Relaxed surfaces of GeHf2Ni9 (P4/mmm)

Miller indices refer to the conventional cell with roughly a = 3.6 Å, c = 10.9 Å. A slab's termination, or an adsorbate's site, needn't be the most stable one. Unless it was free, the lattice is the bulk crystal's, which may come from another functional.

A (113) slab (5 Ge, 10 Hf and 45 Ni atoms), relaxed in PBEsol:
60
Lattice="5.1545 0 0 2.5773 13.2744 0 0 0 23.517" pbc="T T F"
Hf 5.155 2.842 7.481
Hf 2.577 7.399 7.529
Ni 1.294 0.568 7.585
Ni 3.86 0.568 7.585
Ni 2.577 2.874 7.581
Ni 1.306 5.115 7.573
Ni 3.849 5.115 7.573
Ni 5.155 7.457 7.623
Ge 5.155 11.76 7.563
Ni 2.577 11.744 7.69
Ni 3.883 9.68 7.778
Ni 6.426 9.68 7.778
Hf 2.577 1.363 9.617
Ni 5.155 1.366 9.61
Ni 1.265 3.605 9.63
Ni 3.889 3.605 9.63
Ni 2.577 5.906 9.638
Hf 5.155 5.879 9.595
Ni 3.839 8.128 9.699
Ni 6.47 8.128 9.699
Ge 2.577 10.264 9.732
Ni 3.871 12.352 9.668
Ni 6.438 12.352 9.668
Ni 5.155 10.238 9.781
Hf 2.577 4.381 11.742
Ni 1.289 2.134 11.758
Ni 3.866 2.134 11.758
Ni 5.155 4.4 11.76
Ni 1.294 6.644 11.752
Ni 3.86 6.644 11.752
Ni 2.577 8.771 11.758
Ge 5.155 8.771 11.758
Ni 3.86 10.898 11.765
Ni 6.449 10.898 11.765
Ni 5.155 13.142 11.757
Hf 2.577 13.161 11.775
Ni 5.155 7.304 13.736
Ni 1.284 5.19 13.849
Ni 3.871 5.19 13.849
Ge 2.577 7.278 13.785
Ni 3.839 9.415 13.818
Ni 6.47 9.415 13.818
Ni 1.312 0.662 13.887
Ni 3.842 0.662 13.887
Ni 2.577 2.902 13.907
Hf 5.155 2.905 13.9
Ni 2.577 11.636 13.879
Hf 5.155 11.663 13.922
Ni 3.883 7.862 15.739
Ni 6.426 7.862 15.739
Ni 2.577 5.798 15.827
Ni 5.155 1.394 15.936
Ni 1.283 3.699 15.932
Ni 3.872 3.699 15.932
Ni 5.155 10.086 15.894
Ni 3.849 12.427 15.944
Ni 6.46 12.427 15.944
Hf 2.577 1.426 16.036
Ge 5.155 5.782 15.954
Hf 2.577 10.143 15.988

A (001) slab (1 Ge, 2 Hf and 9 Ni atoms), relaxed in PBEsol with the first 4 atoms held:
12
Lattice="3.6448 0 0 0 3.6448 0 0 0 24.1097" pbc="T T F"
Hf 0 0 11.043
Ni 1.822 1.822 11.03
Ni 1.822 0 12.895
Ni 0 1.822 12.895
Ge 0 0 7.522
Ni 1.822 1.822 7.508
Ni 1.822 0 9.165
Ni 0 1.822 9.165
Hf 0 0 14.8
Ni 1.822 1.822 14.776
Ni 1.822 0 16.544
Ni 0 1.822 16.544

A (100) slab (3 Ge, 6 Hf and 27 Ni atoms), relaxed in PBEsol with the first 12 atoms held:
36
Lattice="3.6448 0 0 0 10.7903 0 0 0 24.112" pbc="T T F"
Ge 0 0 11.145
Ni 1.822 1.681 11.145
Hf 0 3.543 11.145
Ni 1.822 5.395 11.145
Hf 0 7.247 11.145
Ni 1.822 9.11 11.145
Ni 1.822 0 12.967
Ni 0 1.681 12.967
Ni 1.822 3.53 12.967
Ni 0 5.395 12.967
Ni 1.822 7.261 12.967
Ni 0 9.11 12.967
Ge 0 0 7.44
Hf 0 3.528 7.405
Hf 0 7.263 7.405
Ni 1.822 1.571 7.657
Ni 1.822 5.395 7.681
Ni 1.822 9.22 7.657
Ni 1.822 3.503 9.248
Ni 1.822 7.288 9.248
Ni 0 1.708 9.297
Ni 0 5.395 9.279
Ni 0 9.082 9.297
Ni 1.822 0 9.444
Ge 0 0 14.779
Ni 1.822 1.699 14.769
Hf 0 3.564 14.846
Hf 0 7.226 14.846
Ni 1.822 9.092 14.769
Ni 1.822 5.395 14.858
Ni 1.822 0 16.467
Ni 0 1.637 16.497
Ni 0 9.154 16.497
Ni 1.822 3.489 16.581
Ni 0 5.395 16.592
Ni 1.822 7.301 16.581

A (112) slab (5 Ge, 10 Hf and 45 Ni atoms), relaxed in PBEsol with the first 22 atoms held:
60
Lattice="5.1545 0 0 0 11.9583 0 0 0 26.1893" pbc="T T F"
Ni 1.289 9.587 11.274
Ni 3.866 9.587 11.274
Ge 0 7.515 11.713
Ni 2.577 7.515 11.713
Ni 1.289 5.443 12.151
Ni 3.866 5.443 12.151
Ni 0 3.219 12.517
Hf 2.577 3.207 12.511
Ni 1.289 0.98 12.876
Ni 3.866 0.98 12.876
Hf 0 10.712 13.24
Ni 2.577 10.7 13.234
Ni 1.289 8.476 13.6
Ni 3.866 8.476 13.6
Ni 0 6.404 14.038
Ge 2.577 6.404 14.038
Ni 1.289 4.332 14.477
Ni 3.866 4.332 14.477
Hf 0 2.096 14.837
Ni 2.577 2.108 14.842
Ni 1.289 11.827 15.201
Ni 3.866 11.827 15.201
Ni 1.256 7.567 7.695
Ni 3.899 7.567 7.695
Hf 2.577 5.391 7.839
Ni 0 5.423 7.882
Ni 1.296 3.202 8.28
Ni 3.859 3.202 8.28
Hf 0 0.979 8.539
Ni 2.577 1.016 8.637
Ni 1.276 10.722 8.98
Ni 3.878 10.722 8.98
Ge 2.577 8.719 9.313
Ni 0 8.632 9.447
Ni 1.318 6.539 9.854
Ni 3.837 6.539 9.854
Hf 0 4.317 10.148
Ni 2.577 4.34 10.193
Ni 1.267 2.079 10.547
Ni 3.887 2.079 10.547
Ni 0 11.828 10.876
Hf 2.577 11.823 10.878
Ni 0 9.57 15.564
Hf 2.577 9.614 15.604
Ni 1.262 7.403 15.929
Ni 3.893 7.403 15.929
Ge 0 5.307 16.333
Ni 2.577 5.327 16.28
Ni 1.304 3.199 16.801
Ni 3.851 3.199 16.801
Ni 0 0.961 17.104
Hf 2.577 1.001 17.198
Ni 1.284 10.732 17.474
Ni 3.871 10.732 17.474
Ni 2.577 8.466 17.845
Hf 0 8.558 17.947
Ni 1.285 6.317 18.132
Ni 3.87 6.317 18.132
Ni 0 4.283 18.522
Ge 2.577 4.354 18.543
